Relaxed structures: Cmc21 Bi2SiO5(100) on I-42d ZnGeP2(100)

2 cells of Bi2SiO5(100) on 1 of ZnGeP2(100), with [010] along [010]; the film is strained by +0.6% and −0.6% in the plane and +0.3% along its normal. The learned potential PET-MAD placed the film on the substrate, for up to three pairs of terminations. DFT then relaxed up to 6 Å on each side of the interface, with the rest of the substrate held and the rest of the film rigid, and the same atoms of each slab alone.

The interface (24 Bi, 18 Ge, 60 O, 36 P, 12 Si and 18 Zn atoms), relaxed in r2SCAN+rVV10:
168
Lattice="5.4322 0 0 0 10.6814 0 0 0 64" pbc="T T F"
Ge 4.985 7.4 7.773
Zn 5.431 2.688 9.145
P 1.627 1.213 9.325
P 3.853 4.242 9.495
P 4.692 8.706 9.629
P 0.865 7.118 9.706
Zn 0.168 0.053 10.803
Ge 2.648 2.666 10.828
Zn 2.79 7.998 10.907
Ge 5.326 5.349 10.968
P 4.062 1.312 12.168
P 1.331 4.012 12.233
P 1.41 9.368 12.282
P 4.026 6.644 12.373
Ge 2.75 0.024 13.608
Zn 5.408 2.644 13.582
Ge 0.008 8.023 13.611
Zn 2.656 5.292 13.659
P 1.381 1.335 14.976
P 4.074 4.005 14.999
P 1.335 6.676 14.976
P 4.074 9.346 14.954
Zn 0 0 16.334
Ge 2.716 2.67 16.334
Ge 0 5.341 16.334
Zn 2.716 8.011 16.334
P 4.051 1.335 17.693
P 1.358 4.005 17.67
P 4.097 6.676 17.693
P 1.358 9.346 17.715
Ge 2.716 0 19.051
Zn 0 2.67 19.051
Zn 2.716 5.341 19.051
Ge 0 8.011 19.051
P 1.381 1.335 20.409
P 4.074 4.005 20.431
P 1.335 6.676 20.409
P 4.074 9.346 20.386
Zn 0 0 21.767
Ge 2.716 2.67 21.767
Ge 0 5.341 21.767
Zn 2.716 8.011 21.767
P 4.051 1.335 23.125
P 1.358 4.005 23.102
P 4.097 6.676 23.125
P 1.358 9.346 23.148
Ge 2.716 0 24.483
Zn 0 2.67 24.483
Zn 2.716 5.341 24.483
Ge 0 8.011 24.483
P 1.381 1.335 25.841
P 1.335 6.676 25.841
P 4.074 9.346 25.818
P 4.074 4.005 25.864
Zn 5.427 0.009 27.181
Ge 2.725 2.666 27.221
Ge 5.429 5.333 27.189
Zn 2.719 8.013 27.203
P 1.347 4.015 28.545
P 4.125 6.679 28.544
P 4.085 1.322 28.581
P 1.339 9.364 28.554
Zn 2.63 5.456 29.878
Ge 0.038 7.999 29.916
Ge 2.745 10.625 29.905
Zn 0.024 2.664 29.964
P 3.993 4.071 31.213
P 3.924 9.129 31.245
P 1.498 1.325 31.304
P 1.494 6.893 31.355
Zn 5.383 10.584 32.183
Ge 0.026 5.448 32.293
Bi 2.846 2.73 33.151
O 4.45 1.246 33.466
O 0.784 4.293 33.471
O 4.827 6.422 33.754
O 0.343 9.549 33.952
Bi 4.192 8.333 34.502
Bi 0.273 0.782 35.035
Bi 0.362 5.202 35.389
O 3.728 5.2 35.954
O 4.043 10.627 36.107
O 0.251 2.964 36.183
O 0.084 7.748 36.183
O 1.925 9.514 37.138
O 2.192 1.491 37.283
Si 3.03 0.058 37.362
Si 3.098 5.43 37.409
O 2.24 6.844 37.385
Si 1.123 8.082 37.379
Si 1.184 2.787 37.489
O 2.018 4.192 37.651
O 4.026 5.369 38.72
O 3.718 10.632 38.813
O 0.41 2.566 38.882
O 0.471 8.09 38.856
Bi 0.652 0.35 39.923
Bi 3.683 3.031 39.906
Bi 0.652 5.691 39.923
Bi 3.683 8.372 39.906
O 2.1 1.573 41.221
O 4.816 1.575 41.194
O 2.212 4.247 41.215
O 4.929 4.247 41.199
O 2.1 6.913 41.221
O 4.816 6.916 41.194
O 2.212 9.587 41.215
O 4.929 9.588 41.199
Bi 3.368 0.349 42.491
Bi 0.965 3.027 42.505
Bi 3.368 5.69 42.491
Bi 0.965 8.368 42.505
O 3.105 2.63 43.613
O 1.207 5.29 43.61
O 3.105 7.971 43.613
O 1.207 10.631 43.61
Si 0.412 0.073 45.004
O 5.027 1.512 45.006
Si 3.9 2.738 45.005
O 4.731 4.173 45.007
Si 0.412 5.414 45.004
O 5.027 6.853 45.006
Si 3.9 8.079 45.005
O 4.731 9.514 45.007
O 3.104 2.63 46.397
O 1.212 5.291 46.394
O 3.104 7.971 46.397
O 1.212 10.631 46.394
Bi 3.369 0.35 47.517
Bi 0.967 3.031 47.499
Bi 3.369 5.691 47.517
Bi 0.967 8.372 47.499
O 2.1 1.575 48.787
O 4.816 1.573 48.814
O 2.212 4.247 48.792
O 4.928 4.247 48.808
O 2.1 6.916 48.787
O 4.816 6.913 48.814
O 2.212 9.588 48.792
O 4.928 9.587 48.808
Bi 0.652 0.349 50.084
Bi 3.681 3.027 50.099
Bi 0.652 5.69 50.084
Bi 3.681 8.368 50.099
O 3.692 0.002 51.113
O 0.61 2.684 51.107
O 3.692 5.343 51.113
O 0.61 8.025 51.107
Si 3.116 0.076 52.617
Si 1.181 2.748 52.615
Si 3.116 5.417 52.617
Si 1.181 8.088 52.615
O 2.309 1.52 52.821
O 1.99 4.188 52.831
O 2.309 6.861 52.821
O 1.99 9.529 52.831
O 0.045 2.522 53.735
O 4.251 5.193 53.739
O 0.045 7.862 53.735
O 4.251 10.533 53.739
Bi 0.425 0.439 55.173
Bi 3.877 3.109 55.177
Bi 0.425 5.78 55.173
Bi 3.877 8.45 55.177
O 4.327 1.349 56.163
O 5.409 4.021 56.162
O 4.327 6.689 56.163
O 5.409 9.362 56.162

The strained slab of Cmc21 Bi2SiO5(100) alone (24 Bi, 60 O and 12 Si atoms), relaxed in r2SCAN+rVV10:
96
Lattice="5.4322 0 0 0 10.6814 0 0 0 35.84" pbc="T T F"
O 4.371 1.341 6.779
O 0.037 4.009 6.784
O 4.372 6.682 6.778
O 0.037 9.351 6.784
Bi 0.483 0.445 7.747
Bi 3.919 3.114 7.744
Bi 0.484 5.785 7.747
Bi 3.919 8.454 7.744
O 0.086 2.522 9.202
O 4.307 5.196 9.194
O 0.086 7.863 9.201
O 4.308 10.536 9.194
O 2.336 1.5 10.114
O 2.06 4.17 10.104
O 2.337 6.841 10.114
O 2.06 9.511 10.104
Si 3.172 0.071 10.316
Si 1.225 2.744 10.319
Si 3.172 5.412 10.317
Si 1.225 8.085 10.319
O 3.747 0.006 11.823
O 0.652 2.692 11.827
O 3.748 5.347 11.824
O 0.652 8.032 11.827
Bi 0.705 0.336 12.841
Bi 3.736 3.017 12.823
Bi 0.705 5.677 12.841
Bi 3.736 8.357 12.823
O 2.152 1.558 14.138
O 4.869 1.56 14.112
O 2.265 4.232 14.133
O 4.981 4.232 14.116
O 2.152 6.899 14.138
O 4.869 6.901 14.112
O 2.265 9.573 14.133
O 4.981 9.573 14.116
Bi 3.421 0.335 15.409
Bi 1.018 3.013 15.423
Bi 3.421 5.675 15.409
Bi 1.018 8.353 15.423
O 3.157 2.615 16.53
O 1.259 5.275 16.528
O 3.157 7.956 16.53
O 1.259 10.616 16.528
Si 0.465 0.058 17.921
O 5.08 1.497 17.924
Si 3.953 2.723 17.923
O 4.784 4.159 17.924
Si 0.465 5.399 17.921
O 5.08 6.838 17.924
Si 3.953 8.064 17.923
O 4.784 9.499 17.924
O 3.156 2.615 19.315
O 1.265 5.276 19.312
O 3.156 7.956 19.315
O 1.265 10.617 19.312
Bi 3.421 0.336 20.434
Bi 1.02 3.017 20.416
Bi 3.421 5.677 20.434
Bi 1.02 8.357 20.416
O 2.153 1.56 21.705
O 4.868 1.558 21.731
O 2.265 4.232 21.709
O 4.981 4.232 21.726
O 2.153 6.901 21.705
O 4.868 6.899 21.731
O 2.265 9.573 21.709
O 4.981 9.573 21.726
Bi 0.705 0.335 23.002
Bi 3.734 3.013 23.016
Bi 0.705 5.675 23.002
Bi 3.734 8.353 23.016
O 0.662 2.67 24.025
O 3.744 5.328 24.031
O 0.662 8.011 24.025
O 3.744 10.669 24.031
Si 3.168 0.062 25.534
Si 1.234 2.733 25.532
Si 3.168 5.403 25.534
Si 1.234 8.074 25.532
O 2.361 1.506 25.739
O 2.043 4.173 25.748
O 2.361 6.846 25.739
O 2.043 9.514 25.748
O 0.097 2.507 26.653
O 4.303 5.178 26.656
O 0.097 7.848 26.653
O 4.303 10.519 26.656
Bi 0.477 0.424 28.09
Bi 3.929 3.095 28.095
Bi 0.477 5.765 28.09
Bi 3.929 8.435 28.095
O 4.38 1.334 29.08
O 0.029 4.007 29.08
O 4.38 6.675 29.08
O 0.029 9.347 29.08

The interface (24 Bi, 18 Ge, 60 O, 36 P, 12 Si and 18 Zn atoms), relaxed in r2SCAN+rVV10:
168
Lattice="5.4322 0 0 0 10.6814 0 0 0 61.44" pbc="T T F"
P 0.943 2.16 6.844
P 4.784 3.75 6.936
Ge 2.767 2.897 8.258
Ge 0.439 5.463 8.305
Zn 0.286 0.52 8.372
Zn 2.168 7.295 8.567
P 4.154 6.573 9.544
P 1.314 9.345 9.485
P 3.925 1.32 9.564
P 1.47 4.04 9.815
Zn 5.408 2.621 10.933
Ge 5.351 8.049 10.887
Ge 2.682 10.638 10.935
Zn 2.788 5.4 11.084
P 1.363 1.303 12.314
P 1.297 6.748 12.308
P 4.054 9.352 12.287
P 4.106 3.991 12.36
Zn 0 0 13.673
Ge 2.716 2.67 13.673
Ge 0 5.341 13.673
Zn 2.716 8.011 13.673
P 4.051 1.335 15.031
P 1.358 4.005 15.008
P 4.097 6.676 15.031
P 1.358 9.346 15.054
Ge 2.716 0 16.389
Zn 0 2.67 16.389
Zn 2.716 5.341 16.389
Ge 0 8.011 16.389
P 1.381 1.335 17.747
P 1.335 6.676 17.747
P 4.074 9.346 17.725
P 4.074 4.005 17.77
Zn 0 0 19.105
Ge 2.716 2.67 19.105
Ge 0 5.341 19.105
Zn 2.716 8.011 19.105
P 1.358 4.005 20.441
P 4.051 1.335 20.463
P 4.097 6.676 20.463
P 1.358 9.346 20.486
Ge 2.716 0 21.821
Zn 0 2.67 21.821
Zn 2.716 5.341 21.821
Ge 0 8.011 21.821
P 1.381 1.335 23.18
P 4.074 4.005 23.202
P 1.335 6.676 23.18
P 4.074 9.346 23.157
Zn 0 0 24.538
Ge 2.716 2.67 24.538
Ge 0 5.341 24.538
Zn 2.716 8.011 24.538
P 4.049 1.335 25.871
P 1.376 4.018 25.89
P 4.091 6.686 25.909
P 1.331 9.303 25.916
Zn 5.415 2.671 27.22
Ge 2.714 10.656 27.185
Zn 2.71 5.383 27.309
Ge 0 7.976 27.312
P 1.34 1.263 28.528
P 4.173 4.078 28.612
P 4.078 9.405 28.582
P 1.273 6.624 28.754
Ge 2.717 2.689 29.692
Zn 2.589 8.154 29.867
Zn 0.173 10.568 30.023
Ge 5.306 5.362 30.284
P 3.901 1.217 31.031
P 1.419 3.757 31.294
O 2.811 0.192 31.557
O 3.425 7.926 31.595
O 2.482 4.86 31.93
Bi 5.206 9.039 32.265
O 4.054 2.089 32.391
Bi 2.011 7.247 33.027
Bi 4.249 4.377 33.123
Bi 2.385 1.103 33.58
O 2.255 9.158 34.213
O 4.276 6.194 34.428
O 2.658 3.377 34.458
O 4.034 0.702 34.778
O 0.524 2.423 35.572
O 0.889 5.081 35.598
Si 1.662 3.64 35.721
Si 5.207 6.319 35.732
O 0.595 7.75 35.706
Si 1.615 9.055 35.704
Si 5.121 1.023 35.89
O 0.812 10.49 35.879
O 2.537 8.875 37.017
O 2.362 3.539 37.166
O 4.481 6.196 37.168
O 4.526 1.062 37.38
Bi 2.255 1.281 38.247
Bi 2.255 6.622 38.247
Bi 4.656 3.941 38.265
Bi 4.656 9.282 38.265
O 3.5 2.497 39.54
O 3.388 5.166 39.535
O 3.5 7.838 39.54
O 3.388 10.507 39.535
O 0.784 2.497 39.556
O 0.671 5.164 39.562
O 0.784 7.838 39.556
O 0.671 10.504 39.562
Bi 4.969 1.277 40.847
Bi 1.94 3.94 40.832
Bi 4.969 6.618 40.847
Bi 1.94 9.281 40.832
O 1.676 0.88 41.954
O 5.21 3.54 41.952
O 1.676 6.221 41.954
O 5.21 8.881 41.952
Si 2.472 0.988 43.346
O 3.303 2.424 43.348
Si 4.416 3.664 43.345
O 3.599 5.103 43.347
Si 2.472 6.329 43.346
O 3.303 7.764 43.348
Si 4.416 9.005 43.345
O 3.599 10.444 43.347
O 1.675 0.88 44.739
O 5.216 3.541 44.736
O 1.675 6.221 44.739
O 5.216 8.882 44.736
Bi 4.971 1.281 45.84
Bi 4.971 6.622 45.84
Bi 1.94 3.941 45.858
Bi 1.94 9.282 45.858
O 0.784 2.497 47.133
O 3.5 2.497 47.15
O 0.672 5.166 47.129
O 0.784 7.838 47.133
O 3.5 7.838 47.15
O 0.672 10.507 47.129
O 3.388 5.164 47.155
O 3.388 10.504 47.155
Bi 2.253 1.277 48.44
Bi 4.656 3.94 48.425
Bi 2.253 6.618 48.44
Bi 4.656 9.281 48.425
O 4.613 0.935 49.449
O 4.613 6.275 49.449
O 2.263 3.593 49.455
O 2.263 8.934 49.455
Si 5.185 0.998 50.956
Si 1.687 3.667 50.958
Si 5.185 6.338 50.956
Si 1.687 9.008 50.958
O 0.562 2.438 51.172
O 0.881 5.111 51.162
O 0.562 7.779 51.172
O 0.881 10.452 51.162
O 4.048 0.772 52.077
O 2.823 3.443 52.08
O 4.048 6.112 52.077
O 2.823 8.784 52.08
Bi 2.448 1.359 53.518
Bi 4.428 4.03 53.514
Bi 2.448 6.7 53.518
Bi 4.428 9.371 53.514
O 3.981 2.271 54.503
O 2.899 4.939 54.504
O 3.981 7.612 54.503
O 2.899 10.28 54.504
